Relaxed structures from a DFT study of F at the coincidence interface of Ir(111) with O-terminated α-quartz SiO2(0001)

They can include metastable forms and reference structures, such as a clean host or a free molecule. Learned potentials proposed many of the starting structures, and made any amorphous part.

A periodic cell (FIr78O48Si20), relaxed in r2SCAN with the first 25 atoms held:
147
Lattice="9.5154 2.3545 0 -6.7967 7.0634 0 0.8996 0.0481 23.8872" pbc="T T T"
Ir -0.681 1.996 0.01
Ir 1.991 2.03 0.013
Ir 4.711 2.02 0.024
Ir 7.373 2.006 0.012
Ir -2.09 4.313 0.049
Ir -0.788 6.667 0.036
Ir 4.712 6.738 0.035
Ir 0.621 4.396 0.058
Si 3.661 5.939 20.969
Si 1.976 1.242 21.064
Si 6.921 3.018 21.11
Si -1.114 5.531 21.125
O 3.867 4.544 21.793
O -5.101 6.904 21.824
O 6.925 4.425 21.892
O 2.847 6.952 21.947
O -1.066 4.178 21.991
O 1.692 2.418 22.22
O -1.355 6.789 22.16
O 6.952 1.861 22.285
Ir 4.201 4.455 23.779
Ir -5.232 6.776 23.821
Ir 6.935 4.45 23.862
Ir -2.529 6.747 23.866
Ir 2.864 6.812 23.873
Ir 3.327 1.254 2.138
Ir 4.673 3.615 2.113
Ir 7.412 3.605 2.119
Ir -4.825 5.966 2.14
Ir 0.616 5.972 2.131
Ir 1.98 8.323 2.117
Ir 0.619 1.233 2.192
Ir -0.744 3.588 2.201
Ir 1.993 3.607 2.182
Ir -2.117 5.93 2.208
Ir 6.032 5.94 2.171
Ir 3.319 5.956 2.155
Ir -0.754 8.307 2.224
Ir -2.125 2.808 4.366
Ir 0.603 2.809 4.402
Ir 3.315 2.8 4.372
Ir 6.032 2.8 4.389
Ir 8.753 2.811 4.362
Ir -3.48 5.171 4.389
Ir -0.764 5.156 4.389
Ir 1.958 5.162 4.388
Ir 4.668 5.152 4.388
Ir -4.847 7.511 4.372
Ir -2.115 7.515 4.41
Ir 0.598 7.511 4.375
Ir 3.313 7.506 4.395
Ir -0.781 2.018 6.621
Ir 1.944 2.026 6.62
Ir 4.662 2.035 6.609
Ir 7.378 2.025 6.609
Ir -2.137 4.367 6.617
Ir 0.582 4.383 6.62
Ir 3.306 4.378 6.616
Ir 6.015 4.379 6.581
Ir -6.214 6.735 6.585
Ir -3.497 6.735 6.61
Ir -0.773 6.741 6.613
Ir 1.95 6.729 6.611
Ir 4.668 6.732 6.608
Ir 0.575 1.256 8.787
Ir 4.636 3.575 8.805
Ir 7.378 3.608 8.838
Ir 3.26 5.936 8.839
Ir -4.867 5.95 8.779
Ir 6.017 5.953 8.818
Ir 1.899 8.3 8.796
Ir 3.285 1.232 8.881
Ir -0.792 3.583 8.877
Ir 1.919 3.582 8.884
Ir 0.562 5.943 8.859
Ir -2.144 5.955 8.853
Ir -0.793 8.283 8.857
Ir -3.559 5.19 10.941
Ir 4.639 5.157 10.942
Ir 3.283 7.491 10.924
Ir 1.87 0.461 10.959
Ir 3.324 2.816 11.028
Ir 6.037 2.841 10.958
Ir 8.708 2.801 10.956
Ir -0.814 5.163 10.953
Ir 1.948 5.156 11.009
Ir -2.14 7.555 11.032
Ir -2.212 2.824 11.072
Ir 0.527 2.778 11.056
Ir 0.587 7.524 11.06
O 3.175 9.42 12.574
O -3.885 5.296 12.84
O 1.927 5.09 12.921
F -0.84 5.159 12.854
O 0.358 2.574 13.017
O 3.52 2.904 12.977
O 6.997 5.356 13.035
O 0.671 7.424 13.022
O -2.066 7.661 12.974
Si 0.275 1.147 13.787
Si 4.582 1.99 13.81
Si -3.281 4.183 13.867
Si 1.269 6.196 13.92
O 5.963 2.807 14.091
O 8.475 3.15 14.638
O 1.543 0.959 14.739
O 4.977 5.896 14.672
O 2.497 6.804 14.779
O -2.396 5.019 14.916
O 0.318 5.488 15.014
O 4.021 1.65 15.283
Si 7.024 2.953 15.324
Si 3.771 6.351 15.648
Si -1.057 5.191 15.787
Si 2.527 1.539 15.864
O 6.901 1.623 16.245
O 6.762 4.224 16.309
O 2.033 2.974 16.383
O 4.197 7.656 16.477
O -0.973 3.806 16.615
O 3.438 5.152 16.67
O -1.269 6.435 16.786
O 2.542 0.539 17.111
Si -2.064 2.894 17.368
Si -0.506 7.715 17.392
Si 2.587 4.036 17.459
Si -5.233 6.424 17.597
O 9.614 2.3 17.968
O 6.316 6.12 18.14
O 1.267 4.661 18.161
O 5.173 1.341 18.317
O 0.757 7.237 18.299
O -1.257 2.123 18.519
O 3.532 3.347 18.582
O -4.565 5.879 18.944
Si 9.147 3.309 19.138
Si 1.252 5.951 19.133
Si 4.405 2.256 19.388
Si -3.552 4.725 19.402
O 2.802 6.041 19.606
O 0.934 1.551 19.873
O -2.218 5.431 19.968
O 8.214 2.603 20.246
O 5.583 2.955 20.237
O 3.458 1.43 20.427
O 0.322 5.759 20.43
O 5.196 6.333 20.606

A slab (FIr78O48Si20), relaxed in r2SCAN with the first 25 atoms held:
147
Lattice="9.5154 2.3545 0 -6.7967 7.0634 0 0 0 35.48" pbc="T T F"
Si 3.661 5.939 15.06
Si 1.976 1.242 15.155
Si 6.921 3.018 15.202
Si -1.114 5.531 15.216
O 3.867 4.544 15.885
O -5.101 6.904 15.916
O 6.925 4.425 15.984
O 2.847 6.952 16.038
O -1.066 4.178 16.082
O 1.692 2.418 16.311
O -1.355 6.789 16.251
O 6.952 1.861 16.377
Ir 4.201 4.455 17.87
Ir -5.232 6.776 17.913
Ir 0.219 2.044 17.989
Ir 2.89 2.078 17.992
Ir 5.61 2.068 18.002
Ir 8.272 2.054 17.991
Ir -3.903 4.432 18.013
Ir -1.19 4.361 18.028
Ir 1.52 4.444 18.036
Ir 6.935 4.45 17.953
Ir -2.529 6.747 17.958
Ir 0.112 6.715 18.015
Ir 2.864 6.812 17.964
O -1.037 1.632 6.499
O 3.729 2.915 6.5
O -4.23 4.864 6.527
O 0.682 6.342 6.508
O -1.398 2.829 7.513
O -4.853 6.012 7.46
O 0.127 7.461 7.522
O 3.146 3.933 7.604
Si -0.586 1.525 8.05
Si 4.143 2.726 8.054
Si -3.879 4.882 8.108
Si 0.963 6.187 8.093
O 0.943 1.608 8.489
O 5.609 3.059 8.578
O -2.445 5.328 8.646
O 2.396 6.426 8.742
O 3.527 1.544 8.96
O 0.174 5.122 9.008
O 8.186 2.907 9.09
O 4.989 6.159 9.126
Si 2.061 1.341 9.616
Si 6.707 2.781 9.725
Si -1.277 5.022 9.711
Si 3.527 6.045 9.822
O -4.83 6.916 10.246
O -1.456 3.534 10.307
O -0.256 8.36 10.317
O 3.299 4.566 10.438
O 1.866 2.394 10.826
O 6.533 3.852 10.931
O -1.367 6.075 10.934
O 3.448 7.108 11.032
Si -2.21 2.788 11.529
Si -5.529 6.186 11.521
Si -0.685 7.406 11.543
Si 2.51 3.679 11.554
O -6.774 7.065 12.049
O 1.282 4.502 12.216
O -3.248 3.761 12.279
O 0.668 7.041 12.354
O -1.777 8.107 12.487
O -1.097 2.33 12.595
O 3.567 3.22 12.681
O -4.462 6.012 12.726
Si -0.341 1.058 13.213
Si 1.255 5.794 13.2
Si -3.583 4.847 13.436
Si 4.417 2.132 13.512
O 2.784 5.936 13.696
O 1.009 1.569 13.916
O -2.246 5.496 14.062
O 8.232 2.719 14.317
O 5.637 2.867 14.254
O 0.323 5.648 14.5
O 3.489 1.396 14.611
O 5.119 6.503 14.637
Ir -1.189 1.296 20.101
Ir 4.238 1.305 20.115
Ir 5.589 3.66 20.111
Ir -3.915 6.015 20.116
Ir 1.525 6.014 20.11
Ir 4.231 6.01 20.133
Ir 2.892 8.372 20.094
Ir 1.534 1.28 20.174
Ir -2.564 3.629 20.158
Ir 0.168 3.637 20.182
Ir 2.904 3.655 20.163
Ir -1.207 5.981 20.189
Ir 0.158 8.351 20.215
Ir 0.167 0.497 22.354
Ir -1.2 2.848 22.351
Ir 1.531 2.848 22.383
Ir 4.24 2.848 22.356
Ir 6.96 2.848 22.382
Ir -2.561 5.215 22.375
Ir 0.16 5.203 22.364
Ir 2.89 5.209 22.364
Ir 5.596 5.201 22.373
Ir -3.919 7.552 22.363
Ir -1.194 7.562 22.395
Ir 1.528 7.557 22.356
Ir 4.242 7.555 22.383
Ir 0.163 2.067 24.593
Ir 2.885 2.065 24.609
Ir 5.602 2.069 24.603
Ir 8.319 2.071 24.601
Ir -3.916 4.417 24.598
Ir -1.196 4.418 24.602
Ir 1.523 4.418 24.595
Ir 4.242 4.42 24.602
Ir 6.961 4.42 24.606
Ir -5.273 6.775 24.597
Ir -2.559 6.774 24.606
Ir 0.166 6.776 24.598
Ir 2.884 6.775 24.592
Ir -1.19 1.285 26.795
Ir 1.539 1.274 26.839
Ir 4.23 1.274 26.831
Ir -2.559 3.646 26.796
Ir 0.164 3.634 26.794
Ir 2.881 3.634 26.81
Ir 5.598 3.634 26.799
Ir -3.918 6.006 26.841
Ir -1.194 5.995 26.804
Ir 1.526 5.995 26.788
Ir 4.242 5.992 26.812
Ir 0.165 8.348 26.813
Ir 2.887 8.349 26.797
Ir 0.137 0.493 28.969
Ir -1.193 2.849 28.97
Ir 1.511 2.882 28.974
Ir 4.254 2.879 28.968
Ir 6.959 2.857 28.977
Ir -2.531 5.191 28.97
Ir 0.168 5.203 28.974
Ir 2.879 5.207 28.978
Ir 5.61 5.208 28.975
Ir 4.224 7.536 28.974
Ir -3.915 7.562 29.043
Ir -1.166 7.557 28.971
Ir 1.528 7.562 28.975
F -3.9 7.57 30.985

A slab (FIr78O48Si20), relaxed in r2SCAN with the first 25 atoms held:
147
Lattice="9.5154 2.3545 0 -6.7967 7.0634 0 0 0 35.48" pbc="T T F"
Si 3.661 5.939 15.06
Si 1.976 1.242 15.155
Si 6.921 3.018 15.202
Si -1.114 5.531 15.216
O 3.867 4.544 15.885
O -5.101 6.904 15.916
O 6.925 4.425 15.984
O 2.847 6.952 16.038
O -1.066 4.178 16.082
O 1.692 2.418 16.311
O -1.355 6.789 16.251
O 6.952 1.861 16.377
Ir 4.201 4.455 17.87
Ir -5.232 6.776 17.913
Ir 0.219 2.044 17.989
Ir 2.89 2.078 17.992
Ir 5.61 2.068 18.002
Ir 8.272 2.054 17.991
Ir -3.903 4.432 18.013
Ir -1.19 4.361 18.028
Ir 1.52 4.444 18.036
Ir 6.935 4.45 17.953
Ir -2.529 6.747 17.958
Ir 0.112 6.715 18.015
Ir 2.864 6.812 17.964
O -1.038 1.633 6.497
O 3.728 2.916 6.499
O -4.23 4.864 6.525
O 0.684 6.343 6.505
O -1.4 2.829 7.512
O -4.853 6.012 7.458
O 0.128 7.462 7.519
O 3.145 3.934 7.603
Si -0.587 1.526 8.049
Si 4.141 2.727 8.053
Si -3.879 4.881 8.107
Si 0.963 6.187 8.091
O 0.942 1.609 8.488
O 5.608 3.059 8.576
O -2.446 5.328 8.645
O 2.395 6.426 8.742
O 3.526 1.545 8.96
O 0.173 5.122 9.004
O 8.185 2.907 9.089
O 4.989 6.158 9.124
Si 2.059 1.341 9.615
Si 6.705 2.781 9.723
Si -1.277 5.022 9.709
Si 3.526 6.045 9.82
O -4.831 6.917 10.245
O -1.456 3.534 10.306
O -0.256 8.361 10.316
O 3.299 4.566 10.436
O 1.865 2.394 10.826
O 6.532 3.853 10.929
O -1.366 6.075 10.932
O 3.449 7.107 11.031
Si -2.21 2.788 11.528
Si -5.529 6.186 11.52
Si -0.684 7.407 11.542
Si 2.51 3.679 11.553
O -6.774 7.064 12.049
O 1.282 4.502 12.216
O -3.247 3.761 12.278
O 0.668 7.04 12.353
O -1.777 8.106 12.487
O -1.097 2.329 12.594
O 3.567 3.22 12.68
O -4.461 6.012 12.725
Si -0.341 1.057 13.212
Si 1.255 5.794 13.2
Si -3.582 4.847 13.436
Si 4.417 2.132 13.511
O 2.784 5.936 13.696
O 1.009 1.569 13.916
O -2.246 5.497 14.062
O 8.233 2.719 14.317
O 5.637 2.867 14.254
O 0.323 5.648 14.5
O 3.489 1.397 14.611
O 5.119 6.503 14.636
Ir -1.187 1.3 20.095
Ir 4.237 1.305 20.115
Ir 5.588 3.659 20.108
Ir -3.915 6.014 20.116
Ir 1.524 6.014 20.109
Ir 4.231 6.01 20.136
Ir 2.892 8.371 20.093
Ir 1.529 1.28 20.181
Ir -2.564 3.628 20.159
Ir 0.168 3.639 20.182
Ir 2.904 3.655 20.165
Ir -1.208 5.981 20.189
Ir 0.159 8.352 20.214
Ir -1.203 2.85 22.35
Ir 0.164 0.497 22.351
Ir 4.241 2.849 22.357
Ir 6.958 2.846 22.38
Ir 1.531 2.85 22.385
Ir -2.562 5.215 22.372
Ir 0.159 5.204 22.366
Ir 2.889 5.21 22.366
Ir 5.596 5.201 22.378
Ir -3.918 7.553 22.361
Ir -1.193 7.564 22.394
Ir 1.526 7.556 22.358
Ir 4.241 7.555 22.384
Ir 0.16 2.068 24.594
Ir 2.877 2.067 24.609
Ir 5.607 2.069 24.609
Ir 8.325 2.076 24.592
Ir -3.918 4.421 24.601
Ir -1.197 4.418 24.601
Ir 1.522 4.418 24.597
Ir 4.24 4.422 24.6
Ir 6.962 4.423 24.606
Ir -5.28 6.777 24.598
Ir -2.559 6.775 24.595
Ir 0.169 6.779 24.6
Ir 2.879 6.778 24.595
Ir -1.19 1.274 26.794
Ir 4.243 1.282 26.782
Ir -2.556 3.646 26.802
Ir 0.163 3.632 26.795
Ir 2.879 3.638 26.805
Ir 5.599 3.634 26.798
Ir -3.919 5.995 26.811
Ir -1.195 5.998 26.805
Ir 1.522 5.994 26.791
Ir 4.237 5.99 26.817
Ir 2.878 8.345 26.799
Ir 1.548 1.264 26.86
Ir 0.14 8.328 26.87
Ir -2.549 5.149 28.947
Ir 0.157 0.49 28.98
Ir -1.194 2.84 28.971
Ir 1.514 2.87 28.981
Ir 4.242 2.897 28.953
Ir 6.969 2.867 28.982
Ir 0.179 5.19 28.972
Ir 2.873 5.211 28.982
Ir 5.614 5.204 28.976
Ir 4.225 7.542 28.98
Ir -3.916 7.587 29.004
Ir -1.196 7.588 29.007
Ir 1.532 7.561 28.984
F -2.545 7.363 30.707

A slab (FIr78O48Si20), relaxed in r2SCAN with the first 25 atoms held:
147
Lattice="9.5154 2.3545 0 -6.7967 7.0634 0 0 0 35.48" pbc="T T F"
Si 3.661 5.939 15.06
Si 1.976 1.242 15.155
Si 6.921 3.018 15.202
Si -1.114 5.531 15.216
O 3.867 4.544 15.885
O -5.101 6.904 15.916
O 6.925 4.425 15.984
O 2.847 6.952 16.038
O -1.066 4.178 16.082
O 1.692 2.418 16.311
O -1.355 6.789 16.251
O 6.952 1.861 16.377
Ir 4.201 4.455 17.87
Ir -5.232 6.776 17.913
Ir 0.219 2.044 17.989
Ir 2.89 2.078 17.992
Ir 5.61 2.068 18.002
Ir 8.272 2.054 17.991
Ir -3.903 4.432 18.013
Ir -1.19 4.361 18.028
Ir 1.52 4.444 18.036
Ir 6.935 4.45 17.953
Ir -2.529 6.747 17.958
Ir 0.112 6.715 18.015
Ir 2.864 6.812 17.964
F -0.564 3.115 6.428
O 3.749 2.942 6.536
O -4.08 4.665 6.467
O 0.662 6.268 6.497
O 9.103 2.326 6.716
O -4.668 5.919 7.202
O -1.285 2.491 7.503
O 0.098 7.383 7.45
O 3.169 3.94 7.64
Si -0.443 1.054 7.85
Si 4.178 2.736 8.088
Si -3.817 4.819 8.066
Si 0.977 6.159 8.088
O 1.015 1.499 8.429
O 5.647 3.088 8.588
O -2.397 5.274 8.613
O 2.397 6.457 8.733
O 3.58 1.55 8.995
O 0.203 5.103 9.022
O 4.976 6.192 9.115
O 8.212 2.995 9.184
Si 2.081 1.328 9.594
Si -1.253 4.997 9.719
Si 6.737 2.817 9.755
Si 3.519 6.068 9.824
O -4.78 6.913 10.269
O -0.25 8.384 10.325
O -1.464 3.544 10.359
O 3.293 4.59 10.435
O 1.86 2.405 10.787
O -1.363 6.093 10.903
O 6.495 3.864 10.976
O 3.448 7.127 11.035
Si 2.507 3.673 11.535
Si -5.519 6.203 11.528
Si -0.677 7.412 11.532
Si -2.226 2.791 11.559
O 0.029 0.019 12.048
O 1.286 4.488 12.221
O -3.268 3.768 12.303
O 0.673 7.028 12.343
O -1.764 8.091 12.502
O -1.122 2.334 12.637
O 3.569 3.204 12.658
O -4.479 6.02 12.758
Si -0.347 1.06 13.219
Si 1.256 5.785 13.195
Si 4.42 2.13 13.504
Si -3.592 4.856 13.453
O 2.786 5.931 13.698
O 1.002 1.574 13.926
O -2.252 5.503 14.073
O 8.236 2.707 14.326
O 5.633 2.871 14.259
O 0.323 5.647 14.499
O 3.487 1.403 14.612
O 5.121 6.512 14.664
Ir -1.187 1.298 20.098
Ir 4.238 1.305 20.117
Ir 5.588 3.658 20.107
Ir -3.914 6.014 20.117
Ir 1.525 6.014 20.11
Ir 4.231 6.008 20.134
Ir 2.893 8.371 20.096
Ir 1.532 1.28 20.175
Ir -2.566 3.63 20.155
Ir 0.166 3.638 20.182
Ir 2.902 3.655 20.164
Ir -1.207 5.981 20.19
Ir 0.159 8.353 20.215
Ir 0.164 0.497 22.354
Ir -1.201 2.848 22.352
Ir 1.529 2.85 22.383
Ir 6.96 2.849 22.384
Ir 4.241 2.85 22.355
Ir -2.56 5.212 22.374
Ir 0.161 5.202 22.366
Ir 2.89 5.21 22.366
Ir 5.597 5.201 22.375
Ir -3.919 7.552 22.36
Ir -1.192 7.562 22.394
Ir 1.527 7.557 22.358
Ir 4.241 7.553 22.382
Ir 0.166 2.066 24.597
Ir 2.884 2.067 24.604
Ir 5.601 2.068 24.607
Ir 8.32 2.071 24.6
Ir -3.916 4.419 24.602
Ir -1.197 4.418 24.601
Ir 1.524 4.42 24.598
Ir 4.242 4.419 24.601
Ir 6.961 4.42 24.597
Ir -5.274 6.774 24.594
Ir -2.558 6.774 24.601
Ir 0.167 6.776 24.6
Ir 2.883 6.775 24.595
Ir -1.196 1.285 26.803
Ir 1.525 1.282 26.811
Ir 4.243 1.281 26.801
Ir -2.557 3.641 26.805
Ir 0.165 3.636 26.804
Ir 2.882 3.637 26.813
Ir 5.6 3.638 26.806
Ir -3.917 5.99 26.812
Ir -1.192 5.992 26.807
Ir 1.526 5.995 26.795
Ir 4.24 5.991 26.821
Ir 0.166 8.347 26.823
Ir 2.883 8.349 26.8
Ir 0.165 0.5 28.976
Ir -1.194 2.849 28.975
Ir 1.524 2.857 28.983
Ir 4.245 2.85 28.975
Ir 6.96 2.858 28.981
Ir -2.552 5.214 28.978
Ir 0.167 5.204 28.975
Ir 2.879 5.206 28.98
Ir 5.61 5.208 28.98
Ir -3.911 7.562 28.978
Ir -1.195 7.557 28.979
Ir 1.529 7.563 28.977
Ir 4.239 7.56 28.982

A slab (Ir78O48Si20), relaxed in r2SCAN with the first 25 atoms held:
146
Lattice="9.5154 2.3545 0 -6.7967 7.0634 0 0 0 35.48" pbc="T T F"
Si 3.661 5.939 15.06
Si 1.976 1.242 15.155
Si 6.921 3.018 15.202
Si -1.114 5.531 15.216
O 3.867 4.544 15.885
O -5.101 6.904 15.916
O 6.925 4.425 15.984
O 2.847 6.952 16.038
O -1.066 4.178 16.082
O 1.692 2.418 16.311
O -1.355 6.789 16.251
O 6.952 1.861 16.377
Ir 4.201 4.455 17.87
Ir -5.232 6.776 17.913
Ir 0.219 2.044 17.989
Ir 2.89 2.078 17.992
Ir 5.61 2.068 18.002
Ir 8.272 2.054 17.991
Ir -3.903 4.432 18.013
Ir -1.19 4.361 18.028
Ir 1.52 4.444 18.036
Ir 6.935 4.45 17.953
Ir -2.529 6.747 17.958
Ir 0.112 6.715 18.015
Ir 2.864 6.812 17.964
O 3.848 2.868 6.339
O -0.555 0.963 6.412
O -3.729 4.474 6.541
O 5.385 5.506 6.542
O 0.692 6.058 6.544
O 3.271 3.991 7.258
O 0.317 7.336 7.371
Si -0.855 1.483 7.871
O -1.957 2.7 7.905
Si 4.019 2.7 7.955
Si -3.145 3.793 7.994
Si 1.1 6.111 8.123
O 5.424 2.946 8.634
O -2.35 5.097 8.646
O 2.606 6.299 8.598
O 3.164 1.614 8.741
O 0.538 1.896 8.651
O 8.031 2.721 8.905
O 5.181 5.89 9.101
O 0.283 5.227 9.181
Si 1.77 1.442 9.565
Si 6.64 2.724 9.683
Si 3.708 5.932 9.737
Si -1.22 5.006 9.782
O -5.049 6.988 10.132
O -0.324 8.34 10.349
O 3.312 4.496 10.39
O -1.298 3.56 10.488
O 6.566 3.86 10.842
O 1.846 2.38 10.88
O 3.582 7.027 10.915
O -1.453 6.093 10.958
Si -5.513 6.139 11.427
Si 2.513 3.674 11.547
Si -2.165 2.73 11.551
Si -0.731 7.393 11.573
O 2.736 9.236 12.115
O 1.298 4.513 12.215
O -3.22 3.661 12.336
O 0.635 7.029 12.366
O -1.795 8.098 12.544
O -1.117 2.172 12.629
O -4.378 5.98 12.586
O 3.566 3.24 12.696
Si -0.33 0.923 13.23
Si 1.25 5.794 13.2
Si -3.569 4.829 13.398
Si 4.41 2.154 13.527
O 2.777 5.948 13.704
O 1.019 1.496 13.901
O -2.248 5.488 14.067
O 5.642 2.893 14.253
O 8.255 2.646 14.383
O 0.33 5.638 14.515
O 5.097 6.547 14.622
O 3.495 1.434 14.653
Ir -1.188 1.298 20.098
Ir 4.237 1.305 20.117
Ir 5.588 3.658 20.107
Ir -3.915 6.014 20.118
Ir 1.525 6.014 20.11
Ir 4.23 6.008 20.133
Ir 2.892 8.371 20.096
Ir 1.532 1.28 20.175
Ir -2.567 3.63 20.154
Ir 0.165 3.638 20.182
Ir 2.901 3.655 20.164
Ir -1.208 5.981 20.189
Ir 0.158 8.353 20.214
Ir 0.163 0.497 22.354
Ir -1.202 2.848 22.352
Ir 1.528 2.85 22.383
Ir 6.959 2.848 22.384
Ir 4.24 2.85 22.355
Ir -2.561 5.212 22.374
Ir 0.159 5.202 22.366
Ir 2.889 5.209 22.366
Ir 5.596 5.2 22.375
Ir -3.92 7.552 22.361
Ir -1.193 7.562 22.394
Ir 1.526 7.557 22.358
Ir 4.24 7.553 22.383
Ir 0.165 2.066 24.597
Ir 2.883 2.067 24.604
Ir 5.6 2.068 24.607
Ir 8.319 2.071 24.6
Ir -3.918 4.419 24.602
Ir -1.198 4.418 24.601
Ir 1.523 4.42 24.598
Ir 4.241 4.419 24.601
Ir 6.96 4.42 24.597
Ir -5.275 6.774 24.594
Ir -2.559 6.774 24.601
Ir 0.165 6.776 24.6
Ir 2.882 6.775 24.595
Ir -1.197 1.284 26.803
Ir 1.523 1.282 26.811
Ir 4.242 1.28 26.801
Ir -2.558 3.641 26.805
Ir 0.163 3.636 26.804
Ir 2.881 3.637 26.813
Ir 5.599 3.638 26.806
Ir -3.919 5.99 26.811
Ir -1.193 5.992 26.807
Ir 1.524 5.995 26.795
Ir 4.239 5.991 26.821
Ir 0.165 8.347 26.823
Ir 2.882 8.349 26.8
Ir 0.164 0.5 28.976
Ir -1.196 2.849 28.975
Ir 1.523 2.857 28.983
Ir 4.243 2.851 28.975
Ir 6.958 2.857 28.981
Ir -2.553 5.214 28.978
Ir 0.166 5.204 28.975
Ir 2.877 5.206 28.98
Ir 5.608 5.207 28.98
Ir -3.913 7.562 28.978
Ir -1.197 7.557 28.979
Ir 1.528 7.562 28.977
Ir 4.238 7.56 28.982

A slab (FIr78O48Si20), relaxed in r2SCAN with the first 25 atoms held:
147
Lattice="9.5154 2.3545 0 -6.7967 7.0634 0 0 0 35.48" pbc="T T F"
Si 3.661 5.939 15.06
Si 1.976 1.242 15.155
Si 6.921 3.018 15.202
Si -1.114 5.531 15.216
O 3.867 4.544 15.885
O -5.101 6.904 15.916
O 6.925 4.425 15.984
O 2.847 6.952 16.038
O -1.066 4.178 16.082
O 1.692 2.418 16.311
O -1.355 6.789 16.251
O 6.952 1.861 16.377
Ir 4.201 4.455 17.87
Ir -5.232 6.776 17.913
Ir 0.219 2.044 17.989
Ir 2.89 2.078 17.992
Ir 5.61 2.068 18.002
Ir 8.272 2.054 17.991
Ir -3.903 4.432 18.013
Ir -1.19 4.361 18.028
Ir 1.52 4.444 18.036
Ir 6.935 4.45 17.953
Ir -2.529 6.747 17.958
Ir 0.112 6.715 18.015
Ir 2.864 6.812 17.964
F -0.582 0.717 6.526
O 3.711 2.862 6.493
O 0.737 6.249 6.534
O 4.91 6.244 6.565
O -4.303 5.235 6.881
O -2.5 2.932 7.31
O 3.124 3.906 7.547
O 0.247 7.426 7.469
O -1.087 3.033 7.708
Si -0.56 1.474 7.888
Si -3.471 4.167 7.919
Si 4.099 2.701 8.063
Si 1.066 6.173 8.126
O 0.941 1.607 8.441
O 5.549 3.042 8.597
O -2.395 5.196 8.614
O 2.531 6.423 8.691
O 3.486 1.524 8.963
O 8.118 2.997 8.984
O 0.267 5.19 9.105
O 5.101 6.033 9.173
Si 2.009 1.336 9.607
Si 6.699 2.827 9.707
Si -1.238 5.024 9.709
Si 3.629 6.005 9.809
O -4.894 6.919 10.232
O -0.199 8.411 10.329
O -1.366 3.588 10.435
O 3.285 4.538 10.417
O 1.831 2.389 10.821
O 6.537 3.901 10.908
O -1.4 6.148 10.871
O 3.504 7.06 11.027
Si 2.495 3.668 11.541
Si -5.528 6.159 11.511
Si -0.675 7.43 11.517
Si -2.192 2.8 11.561
O 2.726 9.359 12.071
O 1.281 4.488 12.23
O -3.25 3.742 12.324
O 0.664 7.024 12.338
O -1.752 8.122 12.491
O -1.126 2.277 12.645
O 3.556 3.21 12.671
O -4.454 6.015 12.719
Si -0.346 1.009 13.225
Si 1.252 5.789 13.194
Si -3.587 4.853 13.444
Si 4.418 2.138 13.506
O 2.781 5.936 13.701
O 1.005 1.541 13.917
O -2.252 5.507 14.075
O 5.632 2.881 14.262
O 8.242 2.679 14.35
O 0.323 5.651 14.504
O 3.49 1.405 14.616
O 5.115 6.525 14.66
Ir -1.188 1.298 20.098
Ir 4.237 1.305 20.117
Ir 5.588 3.658 20.107
Ir -3.914 6.014 20.118
Ir 1.525 6.014 20.111
Ir 4.231 6.008 20.133
Ir 2.893 8.371 20.096
Ir 1.532 1.28 20.175
Ir -2.567 3.63 20.154
Ir 0.166 3.638 20.182
Ir 2.902 3.655 20.164
Ir -1.207 5.981 20.19
Ir 0.158 8.353 20.214
Ir 0.164 0.497 22.354
Ir -1.202 2.848 22.352
Ir 1.529 2.85 22.383
Ir 6.96 2.849 22.384
Ir 4.241 2.85 22.355
Ir -2.561 5.212 22.374
Ir 0.16 5.202 22.366
Ir 2.889 5.209 22.366
Ir 5.596 5.201 22.375
Ir -3.919 7.552 22.361
Ir -1.192 7.562 22.394
Ir 1.526 7.557 22.358
Ir 4.24 7.553 22.383
Ir 0.165 2.066 24.597
Ir 2.884 2.067 24.604
Ir 5.6 2.068 24.607
Ir 8.32 2.071 24.6
Ir -3.917 4.419 24.602
Ir -1.197 4.418 24.601
Ir 1.523 4.42 24.598
Ir 4.242 4.419 24.601
Ir 6.961 4.42 24.597
Ir -5.275 6.774 24.594
Ir -2.558 6.774 24.601
Ir 0.166 6.776 24.6
Ir 2.883 6.775 24.595
Ir -1.197 1.285 26.803
Ir 1.524 1.282 26.811
Ir 4.243 1.281 26.801
Ir -2.557 3.641 26.805
Ir 0.164 3.636 26.804
Ir 2.882 3.637 26.813
Ir 5.599 3.638 26.806
Ir -3.918 5.99 26.811
Ir -1.192 5.992 26.807
Ir 1.525 5.995 26.795
Ir 4.24 5.991 26.821
Ir 0.165 8.347 26.823
Ir 2.882 8.349 26.8
Ir 0.164 0.5 28.976
Ir -1.195 2.849 28.975
Ir 1.524 2.857 28.983
Ir 4.244 2.85 28.975
Ir 6.959 2.858 28.981
Ir -2.553 5.214 28.978
Ir 0.166 5.204 28.975
Ir 2.878 5.206 28.98
Ir 5.609 5.207 28.98
Ir -3.912 7.562 28.978
Ir -1.196 7.557 28.979
Ir 1.529 7.562 28.977
Ir 4.239 7.56 28.982
